Relaxed point defects in In2SnSe (I-42d)

Each is one defect in a periodic cell, named by the atoms that it adds and removes. Nearby atoms may have rearranged, and its site needn't be the most stable one. Unless it was free, the lattice is the bulk crystal's, which may come from another functional.

One Se vacancy (In24Se11Sn12, charge +2), relaxed in r2SCAN+rVV10:
47
Lattice="3.1701 -9.5102 -6.4794 3.1701 9.5102 -6.4794 9.5102 -3.1701 6.4794" pbc="T T T"
Sn 6.193 -3.206 -9.859
In 8.097 -1.791 -8.494
In 4.494 1.738 -8.448
In 4.789 -4.807 -8.08
Se 6.385 -6.332 -6.482
Sn 3.2 -3.165 -6.513
Sn 9.529 3.123 -6.451
Sn 9.402 -3.072 -6.434
Sn 3.188 3.136 -6.447
In 4.81 -7.967 -4.96
In 14.202 -4.679 -4.96
In 11.075 -1.453 -4.97
In 4.798 4.792 -4.923
In 7.899 -4.764 -4.827
In 4.542 -1.828 -4.511
In 8.125 1.839 -4.459
Se 12.535 -3.166 -3.394
Se 6.402 -9.498 -3.34
Sn 3.258 -6.37 -3.32
Sn 9.511 -6.343 -3.217
Se 12.686 3.131 -3.242
Se 6.298 3.295 -3.152
Sn 9.5 6.297 -3.238
Se 6.32 -3.275 -3.115
Sn 9.525 -0.101 -3.128
Sn 3.16 0.096 -3.138
In 11.114 -11.076 -1.716
In 7.931 -7.972 -1.612
In 11.084 -4.723 -1.614
In 1.573 -1.646 -1.633
In 4.835 1.618 -1.558
In 11.105 1.607 -1.582
In 4.703 -4.832 -1.528
In 7.891 -1.667 -1.54
In 7.891 4.837 -1.519
Se 9.559 -9.516 -0.05
Se 3.194 -3.156 -0.017
Se 9.529 -3.19 0.035
Sn 6.412 0.031 0.041
Se 9.493 3.195 -0.027
In 11.085 -7.933 1.603
In 7.962 -4.774 1.637
In 4.812 -1.6 1.587
In 11.062 -1.603 1.632
In 7.985 1.64 1.642
Se 9.537 0.027 3.221
Sn 9.512 -3.151 6.394

One Se vacancy (In24Se11Sn12, charge -2), relaxed in r2SCAN+rVV10:
47
Lattice="3.1701 -9.5102 -6.4794 3.1701 9.5102 -6.4794 9.5102 -3.1701 6.4794" pbc="T T T"
Sn 6.369 0.021 -12.885
Sn 6.42 -3.229 -9.791
Sn 6.235 3.185 -9.666
In 7.41 -1.101 -8.186
In 4.768 -4.659 -8.065
In 5.249 1.014 -8.095
Sn 9.234 -2.825 -6.65
Sn 3.416 2.832 -6.636
Se 6.413 -6.239 -6.45
Se 6.357 6.279 -6.461
Sn 3.479 -2.829 -6.333
Sn 9.219 2.83 -6.307
In 11.153 -1.528 -4.984
In 4.777 -7.762 -4.858
In 14.216 -4.842 -4.887
In 5.277 -1.022 -4.894
In 7.444 1.016 -4.868
In 4.774 4.588 -4.915
In 7.99 -4.564 -4.821
Se 6.304 -9.454 -3.309
Se 12.672 -3.164 -3.341
Sn 3.154 -0.116 -3.258
Sn 9.539 -0.029 -3.269
Sn 9.507 -6.273 -3.188
Se 6.309 -3.151 -3.157
Se 6.333 3.101 -3.212
Se 12.653 3.175 -3.229
Sn 9.44 6.365 -3.198
In 11.162 -11.096 -1.643
In 7.844 -7.897 -1.602
In 4.798 -4.846 -1.586
In 11.187 -4.725 -1.579
In 8.013 -1.675 -1.589
In 1.57 -1.634 -1.554
In 11.207 1.461 -1.618
In 4.655 1.593 -1.627
In 7.739 4.835 -1.595
Se 9.635 -9.395 -0.059
Sn 6.351 0.001 -0.069
Se 9.463 3.153 -0.078
Se 9.43 -3.31 0.105
In 11.242 -7.736 1.599
In 4.726 -1.551 1.592
In 11.108 -1.623 1.616
In 7.88 1.614 1.612
In 7.71 -4.906 1.664
Se 9.531 0.052 3.223

One Sn vacancy (In24Se12Sn11, charge +4), relaxed in r2SCAN+rVV10:
47
Lattice="3.1701 -9.5102 -6.4794 3.1701 9.5102 -6.4794 9.5102 -3.1701 6.4794" pbc="T T T"
Sn 6.582 -3.205 -9.676
Sn 6.151 3.162 -9.597
In 4.784 -4.661 -8.068
In 7.937 -1.445 -8.021
In 4.68 1.392 -8.035
Se 6.348 -6.301 -6.526
Sn 9.451 -3.151 -6.459
Sn 3.187 -3.057 -6.501
Sn 9.55 3.131 -6.453
Se 6.325 0.003 -6.411
Se 12.733 -0.032 -6.446
Se 6.366 6.27 -6.447
In 11.109 -1.608 -4.885
In 4.777 4.619 -4.92
In 7.833 -4.687 -4.815
In 4.707 -1.519 -4.786
In 7.926 1.573 -4.837
In 5.12 -7.482 -4.469
In 13.93 -5.242 -4.507
Se 6.379 -9.527 -3.251
Sn 9.456 -6.322 -3.267
Se 12.642 -3.232 -3.289
Sn 9.514 -0.045 -3.266
Se 6.358 3.158 -3.26
Sn 9.487 6.143 -3.314
Se 6.256 -3.136 -3.214
Sn 3.142 0.239 -3.23
In 10.654 -10.672 -2.123
In 1.998 -1.936 -1.966
In 11.129 1.526 -1.678
In 7.974 -7.971 -1.591
In 4.804 -4.801 -1.606
In 11.008 -4.737 -1.619
In 7.915 -1.615 -1.643
In 4.852 1.632 -1.559
In 7.818 4.754 -1.591
Se 9.541 3.18 -0.14
Se 9.495 -3.151 -0.003
Sn 12.643 -0.071 -0.027
Sn 6.395 -0.006 0.012
In 11.176 -7.921 1.518
In 7.929 1.716 1.533
In 8.061 -4.803 1.562
In 4.784 -1.602 1.591
In 10.934 -1.521 1.599
Se 9.563 -6.411 3.222
Se 9.504 0.169 3.223

One Sn vacancy (In24Se12Sn11, charge -4), relaxed in r2SCAN+rVV10:
47
Lattice="3.1701 -9.5102 -6.4794 3.1701 9.5102 -6.4794 9.5102 -3.1701 6.4794" pbc="T T T"
Sn 6.229 -2.874 -9.985
Se 9.52 -0.036 -9.653
In 4.742 -4.589 -8.32
In 4.775 1.637 -8.175
In 7.909 -1.658 -8.125
Se 6.25 -6.249 -6.662
Sn 9.494 -3.241 -6.466
Sn 3.259 3.23 -6.464
Se 12.671 -0.162 -6.441
Se 6.282 -0.029 -6.447
In 4.533 -8.428 -5.482
In 14.569 -4.153 -5.395
In 7.851 -4.871 -4.902
In 7.888 1.583 -4.885
In 4.819 4.929 -4.856
In 4.596 -1.569 -4.803
In 11.029 -1.606 -4.805
Sn 3.317 -6.596 -3.511
Se 6.294 -3.186 -3.273
Sn 9.512 -6.4 -3.225
Se 12.606 -3.128 -3.183
Sn 9.425 -0.013 -3.194
Se 6.318 3.202 -3.249
Sn 2.927 -0.149 -3.024
In 4.674 -4.86 -1.73
In 4.654 1.599 -1.685
In 11.12 1.581 -1.656
In 8.007 4.762 -1.652
In 7.966 -8.072 -1.57
In 11.036 -4.688 -1.602
In 7.805 -1.578 -1.554
In 11.724 -11.366 -1.078
In 1.171 -1.438 -1.038
Sn 12.603 -6.39 -0.022
Sn 6.353 -6.347 -0.047
Se 9.473 -3.115 0.039
Se 9.639 3.234 -0.043
Se 3.36 -3.119 0.069
Sn 6.266 0.1 0.062
In 8.052 1.671 1.539
In 11.032 -8.057 1.646
In 7.867 -4.764 1.679
In 11.183 -1.548 1.676
In 4.913 -1.594 1.854
Se 9.525 0.057 3.138
Se 9.503 -6.383 3.176
Sn 6.654 -3.061 3.523

One Sn vacancy (In24Se12Sn11, charge +2), relaxed in r2SCAN+rVV10:
47
Lattice="3.1701 -9.5102 -6.4794 3.1701 9.5102 -6.4794 9.5102 -3.1701 6.4794" pbc="T T T"
Sn 6.519 -3.246 -9.717
Sn 6.136 3.178 -9.562
In 4.715 -4.643 -8.104
In 4.646 1.344 -8.058
In 7.896 -1.537 -8.019
Se 6.342 -6.273 -6.541
Sn 9.529 -3.163 -6.454
Sn 9.489 3.198 -6.455
Se 6.254 6.417 -6.478
Se 6.253 -0.072 -6.356
In 7.979 1.461 -4.888
In 4.884 4.636 -4.893
In 7.84 -4.674 -4.827
In 11.29 -1.759 -4.827
In 4.547 -1.535 -4.606
In 5.133 -7.429 -4.45
Se 12.963 -3.372 -3.477
Sn 9.492 -6.308 -3.29
Sn 9.565 -0.193 -3.321
Se 6.389 3.034 -3.278
Sn 9.452 6.157 -3.333
Se 6.368 -9.509 -3.244
Se 6.256 -3.147 -3.183
Se 12.691 3.179 -3.198
Sn 2.803 -0.024 -2.925
In 10.634 -10.693 -2.075
In 11.178 -4.697 -1.783
In 11.11 1.48 -1.764
In 4.726 1.538 -1.654
In 7.959 -7.907 -1.584
In 4.683 -4.694 -1.555
In 7.955 -1.647 -1.596
In 7.836 4.661 -1.607
In 1.02 -1.448 -1.168
Se 9.608 3.134 -0.16
Sn 12.675 -6.204 -0.008
Se 9.591 -3.182 -0.032
Sn 6.402 0.041 -0.036
Sn 12.685 -0.032 -0.028
Se 9.555 -9.496 0.059
In 11.65 4.472 1.096
In 4.779 -1.574 1.543
In 7.976 1.725 1.518
In 11.143 -7.826 1.614
In 8.079 -4.783 1.556
In 11.086 -1.577 1.654
Se 9.488 0.127 3.219

One Sn vacancy (In24Se12Sn11, charge -2), loosely relaxed in r2SCAN+rVV10:
47
Lattice="3.1701 -9.5102 -6.4794 3.1701 9.5102 -6.4794 9.5102 -3.1701 6.4794" pbc="T T T"
Sn 6.435 -3.091 -9.728
Se 9.512 0.039 -9.655
In 4.678 -4.628 -8.216
In 4.806 1.572 -8.231
In 7.97 -1.509 -8.026
Se 6.275 -6.228 -6.63
Se 12.68 -0.065 -6.484
Sn 3.22 3.16 -6.546
Sn 9.472 3.211 -6.461
Sn 9.481 -3.234 -6.45
Se 6.216 -0.046 -6.398
In 4.619 -8.25 -5.442
In 14.731 -4.918 -5.4
In 11.178 -1.68 -4.88
In 7.911 1.513 -4.885
In 4.814 4.763 -4.885
In 7.801 -4.784 -4.848
In 4.496 -1.616 -4.717
Sn 3.301 -6.512 -3.5
Se 12.889 -3.266 -3.472
Sn 9.504 -0.125 -3.28
Se 6.341 3.129 -3.264
Sn 9.48 -6.336 -3.238
Se 6.251 -3.154 -3.219
Sn 2.816 -0.055 -2.986
In 11.125 1.544 -1.754
In 4.627 -4.8 -1.663
In 11.15 -4.66 -1.745
In 4.662 1.601 -1.653
In 7.948 4.811 -1.71
In 7.916 -7.964 -1.558
In 7.88 -1.599 -1.568
In 11.707 -11.121 -1.203
In 1.189 -1.142 -0.82
Se 9.55 3.154 -0.142
Sn 12.537 -6.361 -0.014
Se 9.512 -3.17 -0.008
Sn 6.274 0.038 0.021
Se 3.204 -3.058 0.112
In 7.948 1.679 1.534
In 11.105 -1.551 1.612
In 10.974 -7.989 1.684
In 7.884 -4.731 1.706
In 4.86 -1.573 1.844
Se 9.503 0.101 3.12
Se 9.507 -6.311 3.252
Sn 6.627 -3.008 3.516

One Sn vacancy (In24Se12Sn11, charge -3, atomic moments summing to 0.5 μB), loosely relaxed in r2SCAN+rVV10:
47
Lattice="3.1701 -9.5102 -6.4794 3.1701 9.5102 -6.4794 9.5102 -3.1701 6.4794" pbc="T T T"
Sn 6.273 -2.892 -9.927
Se 9.501 -0.017 -9.685
In 4.697 -4.577 -8.311
In 4.772 1.603 -8.179
In 7.93 -1.614 -8.095
Se 6.252 -6.216 -6.672
Sn 9.495 -3.239 -6.456
Sn 3.243 3.203 -6.478
Se 12.668 -0.119 -6.431
Se 6.266 -0.037 -6.43
In 4.554 -8.335 -5.529
In 14.637 -4.346 -5.479
In 7.833 -4.845 -4.888
In 7.88 1.573 -4.879
In 4.798 4.896 -4.87
In 4.575 -1.582 -4.788
In 11.07 -1.63 -4.811
Sn 3.316 -6.598 -3.495
Se 6.28 -3.184 -3.259
Se 6.322 3.21 -3.266
Sn 9.497 -6.382 -3.228
Se 12.674 -3.174 -3.249
Sn 9.438 -0.037 -3.222
Sn 2.918 -0.105 -3.027
In 4.688 -4.866 -1.711
In 4.664 1.628 -1.679
In 11.123 1.558 -1.678
In 8 4.772 -1.652
In 7.938 -8.056 -1.587
In 11.051 -4.676 -1.633
In 7.828 -1.595 -1.571
In 11.604 -11.346 -1.038
In 1.266 -1.398 -0.994
Se 9.621 3.201 -0.061
Sn 6.354 -6.351 -0.019
Sn 12.577 -6.374 -0.016
Se 9.48 -3.128 0.032
Sn 6.29 0.1 0.027
Se 3.345 -3.125 0.092
In 8.032 1.662 1.564
In 11.04 -8.034 1.676
In 7.896 -4.775 1.692
In 11.144 -1.543 1.668
In 4.909 -1.556 1.827
Se 9.528 -6.36 3.234
Se 9.495 0.032 3.189
Sn 6.638 -3.056 3.494

One Sn vacancy (In24Se12Sn11, charge +1, atomic moments summing to 0.5 μB), loosely relaxed in r2SCAN+rVV10:
47
Lattice="3.1701 -9.5102 -6.4794 3.1701 9.5102 -6.4794 9.5102 -3.1701 6.4794" pbc="T T T"
Sn 6.362 -3.119 -9.903
Sn 6.145 3.137 -9.6
In 4.75 -4.609 -8.162
In 7.86 -1.647 -8.087
In 4.667 1.362 -8.026
Se 6.346 -6.284 -6.545
Sn 9.548 -3.18 -6.478
Sn 3.217 3.16 -6.481
Sn 9.475 3.162 -6.499
Se 6.282 -0.103 -6.388
Se 12.68 -0.03 -6.444
In 14.777 -4.526 -5.417
In 7.958 1.466 -4.895
In 7.872 -4.679 -4.821
In 11.217 -1.744 -4.778
In 4.874 4.699 -4.848
In 5.068 -7.545 -4.565
In 4.545 -1.532 -4.647
Se 6.36 -9.546 -3.28
Sn 9.498 -6.309 -3.254
Se 12.81 -3.319 -3.32
Sn 9.546 -0.129 -3.281
Se 6.398 3.061 -3.265
Sn 9.494 6.131 -3.29
Se 6.252 -3.147 -3.209
Sn 2.849 -0.04 -2.945
In 10.768 -10.843 -1.926
In 11.109 -4.685 -1.683
In 4.745 1.533 -1.666
In 11.14 1.502 -1.717
In 7.946 -7.943 -1.618
In 4.683 -4.719 -1.589
In 7.926 -1.626 -1.605
In 7.907 4.611 -1.563
In 1.036 -1.491 -1.225
Se 9.694 3.172 -0.078
Sn 12.676 -6.244 -0.015
Se 9.532 -3.161 0.014
Se 3.174 -3.122 0.02
Sn 6.414 0.062 -0.011
In 8.038 -4.836 1.541
In 8.003 1.751 1.535
In 11.129 -7.887 1.574
In 4.838 -1.599 1.566
In 11.114 -1.57 1.661
Se 9.53 -6.388 3.198
Se 9.477 0.085 3.26

One Sn vacancy (In24Se12Sn11, charge -1, atomic moments summing to 0.5 μB), loosely relaxed in r2SCAN+rVV10:
47
Lattice="3.1701 -9.5102 -6.4794 3.1701 9.5102 -6.4794 9.5102 -3.1701 6.4794" pbc="T T T"
Sn 6.469 -3.137 -9.7
In 4.68 -4.643 -8.194
In 4.756 1.529 -8.196
In 7.982 -1.501 -8.038
Se 6.292 -6.237 -6.611
Se 12.672 -0.055 -6.496
Sn 3.222 3.156 -6.523
Sn 9.476 3.191 -6.476
Sn 9.498 -3.21 -6.445
Se 6.218 -0.055 -6.401
In 4.445 -8.03 -5.436
In 14.78 -5.012 -5.394
In 11.191 -1.676 -4.855
In 7.912 1.499 -4.896
In 4.847 4.753 -4.884
In 7.812 -4.77 -4.848
In 4.509 -1.616 -4.69
Se 12.883 -3.283 -3.461
Sn 3.213 -6.459 -3.405
Se 6.268 -9.454 -3.283
Sn 9.51 -0.115 -3.281
Se 6.379 3.13 -3.256
Sn 9.479 -6.325 -3.241
Se 6.262 -3.154 -3.213
Sn 2.84 -0.04 -2.967
In 11.144 1.53 -1.751
In 11.161 -4.668 -1.74
In 7.955 4.795 -1.669
In 7.894 -7.976 -1.619
In 4.659 -4.783 -1.645
In 7.905 -1.613 -1.579
In 4.697 1.608 -1.644
In 11.616 -11.129 -1.252
In 1.136 -1.198 -0.893
Se 9.575 3.142 -0.127
Sn 12.559 -6.343 -0.005
Se 9.529 -3.172 -0.008
Sn 6.32 0.042 0.009
Se 3.224 -3.046 0.13
In 11.094 -1.551 1.632
In 7.957 1.686 1.559
In 10.972 -7.964 1.654
In 7.919 -4.758 1.662
In 4.869 -1.529 1.824
Se 9.506 -6.321 3.238
Se 9.49 0.097 3.154
Sn 6.618 -3.065 3.464

One In vacancy (In23Se12Sn12, charge -3), relaxed in r2SCAN+rVV10:
47
Lattice="3.1701 -9.5102 -6.4794 3.1701 9.5102 -6.4794 9.5102 -3.1701 6.4794" pbc="T T T"
Sn 6.257 -3.09 -9.797
Se 9.382 0.007 -9.728
In 4.863 1.666 -8.264
In 4.756 -4.731 -8.128
In 7.938 -1.619 -8.133
Se 6.247 -6.356 -6.562
Sn 9.47 -3.216 -6.455
Se 12.643 -0.058 -6.484
Se 6.333 -0.015 -6.487
Sn 3.254 3.159 -6.526
Sn 3.597 -8.936 -5.98
In 14.373 -4.499 -5.016
In 7.837 -4.885 -4.938
In 4.722 -1.587 -4.877
In 11.066 -1.597 -4.853
In 7.923 1.586 -4.896
In 4.764 4.839 -4.879
Sn 3.478 -6.805 -3.706
Se 6.315 -3.211 -3.291
Se 6.328 3.197 -3.263
Sn 9.458 -6.399 -3.224
Se 12.623 -3.167 -3.222
Sn 9.472 -0.007 -3.21
Sn 3.116 -0.086 -3.147
In 4.566 -4.887 -1.835
In 7.839 -8.066 -1.647
In 11.068 -4.784 -1.605
In 7.837 -1.61 -1.608
In 11.12 1.598 -1.625
In 4.69 1.658 -1.632
In 7.936 4.755 -1.622
In 11.264 -11.214 -1.433
In 1.436 -1.485 -1.318
Sn 6.291 -6.311 -0.109
Se 3.264 -3.16 0.042
Se 9.497 -3.155 0.004
Sn 6.279 0.04 0.018
Se 9.568 3.215 -0.004
Sn 12.608 -6.419 0.053
In 7.887 -4.785 1.595
In 11.161 -1.59 1.638
In 7.967 1.606 1.603
In 11.101 -8.09 1.785
In 4.728 -1.524 1.769
Se 9.516 -0.007 3.198
Se 9.498 -6.299 3.261
Sn 6.429 -3.138 3.309

One In vacancy (In23Se12Sn12, charge -2, atomic moments summing to 0.6 μB), relaxed in r2SCAN+rVV10:
47
Lattice="3.1701 -9.5102 -6.4794 3.1701 9.5102 -6.4794 9.5102 -3.1701 6.4794" pbc="T T T"
Sn 6.259 -3.073 -9.813
Se 9.392 -0.019 -9.73
In 4.773 -4.756 -8.176
In 4.786 1.566 -8.176
In 7.947 -1.636 -8.132
Se 6.207 -6.389 -6.573
Se 6.317 -0.051 -6.474
Se 12.618 -0.068 -6.463
Sn 3.235 3.188 -6.504
Sn 9.464 -3.233 -6.448
Sn 3.624 -8.845 -5.931
In 7.819 -4.917 -4.967
In 14.378 -4.447 -4.993
In 4.692 -1.632 -4.876
In 7.87 1.576 -4.877
In 4.776 4.855 -4.884
In 11.027 -1.6 -4.833
Sn 3.281 -6.804 -3.644
Se 6.316 -3.223 -3.298
Se 6.331 3.226 -3.265
Sn 9.439 -6.417 -3.245
Se 12.587 -3.181 -3.209
Sn 3.144 -0.019 -3.197
Sn 9.454 0.012 -3.202
In 4.717 -4.987 -1.875
In 7.85 -8.096 -1.663
In 11.02 -4.793 -1.619
In 7.832 -1.61 -1.603
In 11.123 1.614 -1.637
In 4.71 1.678 -1.631
In 7.952 4.77 -1.615
In 11.276 -11.173 -1.415
In 1.595 -1.415 -1.296
Sn 6.337 -6.381 -0.048
Sn 12.62 -6.422 -0.016
Se 3.29 -3.214 -0.017
Se 9.483 -3.163 0.001
Sn 6.286 0.053 0.013
Se 9.6 3.246 -0.003
In 7.913 -4.786 1.633
In 11.115 -1.572 1.611
In 7.983 1.637 1.579
In 11.065 -8.031 1.698
In 4.747 -1.537 1.749
Se 9.498 0.005 3.186
Se 9.559 -6.268 3.327
Sn 6.454 -3.126 3.325

One interstitial Se atom (In24Se13Sn12, charge -2), relaxed in r2SCAN+rVV10:
49
Lattice="3.1701 -9.5102 -6.4794 3.1701 9.5102 -6.4794 9.5102 -3.1701 6.4794" pbc="T T T"
Sn 6.202 -0.388 -12.663
In 5.283 -1.731 -10.4
Sn 6.286 3.077 -9.653
Sn 6.966 -3.398 -8.866
In 4.568 -4.925 -8.28
In 8.385 -1.242 -7.774
In 4.66 1.773 -7.777
Se 6.252 -6.471 -6.469
Sn 9.604 -3.398 -6.509
Se 12.71 -0.07 -6.517
Se 6.352 0.015 -6.449
In 4.658 -8.007 -4.912
In 7.718 -4.775 -4.919
In 11.389 -1.93 -4.911
In 4.699 -1.613 -4.918
In 8.033 1.497 -4.908
In 4.701 5.017 -4.819
Se 6.154 2.974 -3.59
Sn 9.64 -0.251 -3.482
Sn 9.573 -6.194 -3.438
Se 6.432 -9.405 -3.303
Se 6.28 -3.131 -3.27
Sn 3.048 -0.092 -3.276
Se 12.898 -3.191 -2.932
In 7.574 4.737 -2.202
In 10.913 1.573 -1.83
In 8.149 -7.895 -1.737
In 4.769 -4.795 -1.659
In 7.981 -1.564 -1.694
In 4.686 1.506 -1.706
In 11.103 -4.746 -1.619
In 1.504 -1.661 -1.564
In 10.943 -11.543 -1.382
Se 9.445 3.53 -0.809
Sn 6.447 -6.396 -0.095
Sn 12.667 -6.434 -0.066
Sn 6.558 0.247 -0.117
Se 9.526 -3.152 -0.027
Se 3.292 -3.096 -0.02
Sn 12.421 0.287 0.158
In 8.114 2.206 1.123
In 4.89 -1.321 1.456
In 11.101 -7.993 1.631
In 7.917 -4.734 1.572
In 10.958 -1.535 1.741
Se 10.507 2.237 2.101
Sn 6.217 -3.104 3.06
Se 9.478 -6.371 3.152
Se 9.292 -0.485 3.575

One interstitial Sn atom (In24Se12Sn13, charge +2), relaxed in r2SCAN+rVV10:
49
Lattice="3.1701 -9.5102 -6.4794 3.1701 9.5102 -6.4794 9.5102 -3.1701 6.4794" pbc="T T T"
Sn 6.251 -3.232 -9.755
In 7.832 -1.353 -8.455
In 4.51 1.645 -8.344
In 4.706 -4.785 -8.044
Se 6.825 0.781 -7.115
Se 6.362 -6.316 -6.494
Sn 3.201 -3.079 -6.47
Sn 9.285 -2.987 -6.507
Se 6.332 6.317 -6.505
Sn 3.176 9.501 -6.468
Sn 7.356 -1.046 -5.198
In 11.173 -1.579 -5.006
In 4.713 4.802 -4.962
In 4.765 -7.859 -4.921
In 14.199 -4.76 -4.901
In 7.931 -4.822 -4.799
In 8.158 1.969 -4.681
In 4.726 -1.839 -4.528
Se 6.415 -9.434 -3.409
Sn 3.052 -6.323 -3.381
Se 12.545 -3.234 -3.342
Se 6.191 3.167 -3.259
Se 12.552 3.16 -3.261
Sn 9.569 -6.393 -3.221
Sn 9.517 -0.183 -3.235
Sn 3.09 -0.073 -3.183
Sn 9.42 6.426 -3.205
Se 6.28 -3.507 -3.002
In 7.964 -8.02 -1.656
In 7.699 4.83 -1.715
In 11.134 -11.092 -1.626
In 11.057 -4.729 -1.584
In 7.849 -1.765 -1.587
In 1.472 -1.703 -1.606
In 4.683 1.53 -1.589
In 10.92 1.697 -1.579
In 4.585 -5.024 -1.48
Sn 6.402 0.016 -0.054
Sn 12.589 0.026 -0.065
Se 9.343 3.297 -0.06
Se 9.575 -9.492 -0.028
Sn 6.584 -6.257 -0.027
Se 9.549 -3.131 0.04
In 4.763 -1.574 1.504
In 11.029 -7.791 1.569
In 11.12 -1.573 1.645
In 7.974 1.571 1.603
In 7.947 -4.598 1.68
Se 9.531 -0.003 3.235

One interstitial Sn atom (In24Se12Sn13, charge +4), relaxed in r2SCAN+rVV10:
49
Lattice="3.1701 -9.5102 -6.4794 3.1701 9.5102 -6.4794 9.5102 -3.1701 6.4794" pbc="T T T"
Sn 6.328 0.005 -12.888
Sn 6.166 -3.251 -9.786
Sn 6.528 3.041 -9.566
In 7.736 -1.31 -8.585
In 4.132 1.647 -8.407
In 4.752 -4.858 -8.01
Se 6.581 0.907 -7.451
Sn 9.198 -2.951 -6.607
Se 6.433 -6.36 -6.485
Sn 3.216 -3.396 -6.24
Sn 7.307 -0.983 -5.338
In 11.108 -1.624 -5.072
In 4.705 4.838 -4.976
In 4.888 -7.93 -4.936
In 14.133 -4.75 -4.903
In 7.973 -4.806 -4.84
In 8.032 2.041 -4.829
In 4.698 -1.83 -4.523
Se 6.483 -9.488 -3.401
Sn 9.479 -0.098 -3.38
Sn 9.609 -6.392 -3.264
Se 12.382 -3.344 -3.347
Se 6.166 3.207 -3.305
Sn 3.112 -0.043 -3.171
Se 12.581 3.13 -3.157
Se 6.356 -3.423 -3.048
In 7.69 4.885 -1.787
In 7.997 -8.011 -1.703
In 11.196 -11.036 -1.585
In 7.938 -1.731 -1.625
In 1.497 -1.64 -1.563
In 4.767 1.509 -1.604
In 10.756 1.765 -1.618
In 11.032 -4.958 -1.37
In 4.736 -4.782 -1.363
Sn 6.501 0.034 -0.06
Sn 12.472 0.174 -0.084
Se 9.271 3.371 -0.076
Se 9.559 -9.51 -0.004
Sn 6.658 -6.258 -0.024
Se 9.585 -3.15 0.038
Se 3.178 -3.112 0.034
In 4.883 -1.566 1.513
In 11.161 -1.589 1.616
In 8.052 1.568 1.617
In 8.018 -4.626 1.728
In 10.938 -8.078 1.865
Se 9.583 -0.016 3.236
Sn 6.35 -3.065 3.303

One interstitial Sn atom (In24Se12Sn13, charge -2), loosely relaxed in r2SCAN+rVV10:
49
Lattice="3.1701 -9.5102 -6.4794 3.1701 9.5102 -6.4794 9.5102 -3.1701 6.4794" pbc="T T T"
Sn 6.356 -2.899 -10.002
Se 9.414 -0.225 -9.182
In 4.639 -4.295 -8.35
In 4.748 1.551 -8.196
In 7.671 -1.753 -7.817
Se 6.373 -5.78 -6.906
Se 12.624 -0.125 -6.502
Sn 3.274 3.269 -6.515
Sn 9.512 -3.228 -6.385
Se 6.094 -0.043 -6.31
Sn 3.046 -8.648 -6.105
Se 7.27 5.641 -5.754
In 14.216 -4.397 -5.024
In 7.834 1.602 -4.921
In 6.02 -7.735 -4.782
In 7.824 -4.708 -4.822
In 11.02 -1.555 -4.798
In 4.929 4.847 -4.828
In 4.411 -1.532 -4.621
Sn 3.242 -6.929 -3.769
Se 12.447 3.035 -3.539
Se 6.211 -3.137 -3.28
Sn 9.288 -6.443 -3.217
Se 12.501 -3.193 -3.169
Sn 9.345 -0.003 -3.218
Se 6.341 3.16 -3.173
Sn 2.841 0.039 -2.843
In 4.4 -4.829 -2.054
In 11.186 -10.925 -1.821
In 11.036 1.582 -1.686
In 7.941 4.866 -1.682
In 10.806 -4.733 -1.571
In 1.939 -3.258 -1.638
In 4.656 1.777 -1.596
In 7.699 -1.507 -1.548
In 7.854 -8.063 -1.438
Sn 6.045 -6.302 -0.266
Sn 2.112 -0.813 -0.114
Se 9.57 3.328 -0.062
Sn 12.496 -6.273 0.038
Se 9.389 -3.024 0.011
Sn 6.193 0.16 0.108
In 7.67 -4.732 1.439
In 7.915 1.813 1.508
In 11.046 -8.123 1.588
In 11.123 -1.498 1.674
In 4.501 -1.378 1.75
Se 9.505 0.276 3.094
Sn 6.327 -2.997 3.166

One interstitial Sn atom (In24Se12Sn13, charge +1, atomic moments summing to 0.6 μB), relaxed in r2SCAN+rVV10:
49
Lattice="3.1701 -9.5102 -6.4794 3.1701 9.5102 -6.4794 9.5102 -3.1701 6.4794" pbc="T T T"
Sn 6.211 -3.23 -9.797
In 7.881 -1.436 -8.506
In 4.56 1.596 -8.322
In 4.712 -4.765 -8.029
Se 6.888 0.716 -7.162
Sn 9.28 -3.022 -6.558
Se 6.348 -6.341 -6.505
Sn 15.811 -3.165 -6.44
Sn 3.218 -3.053 -6.445
Sn 7.393 -1.056 -5.2
In 11.109 -1.552 -5.028
In 4.697 4.807 -4.973
In 4.749 -7.857 -4.909
In 14.155 -4.737 -4.875
In 7.909 -4.808 -4.835
In 4.765 -1.741 -4.552
In 8.07 1.941 -4.648
Se 6.426 -9.433 -3.431
Sn 3.05 -6.312 -3.357
Se 12.515 -3.207 -3.341
Se 12.58 3.165 -3.25
Sn 9.545 -6.372 -3.234
Sn 3.058 -0.077 -3.171
Sn 9.489 -0.139 -3.227
Se 6.174 3.221 -3.241
Sn 9.425 6.386 -3.208
Se 6.269 -3.489 -3.01
In 11.114 -11.091 -1.638
In 7.943 -7.988 -1.646
In 11.066 -4.74 -1.592
In 7.857 -1.765 -1.595
In 1.457 -1.669 -1.567
In 4.694 1.527 -1.624
In 10.972 1.653 -1.594
In 7.752 4.801 -1.645
In 4.605 -5.005 -1.475
Sn 6.411 0.023 -0.067
Sn 12.623 -0.015 -0.072
Se 9.398 3.244 -0.06
Se 9.571 -9.475 -0.035
Sn 6.532 -6.287 0.03
Se 3.164 -3.179 -0.015
Se 9.554 -3.138 0.034
In 4.796 -1.57 1.512
In 11.044 -7.788 1.565
In 7.969 1.58 1.61
In 7.961 -4.613 1.673
In 11.118 -1.566 1.657
Se 9.524 0.01 3.248
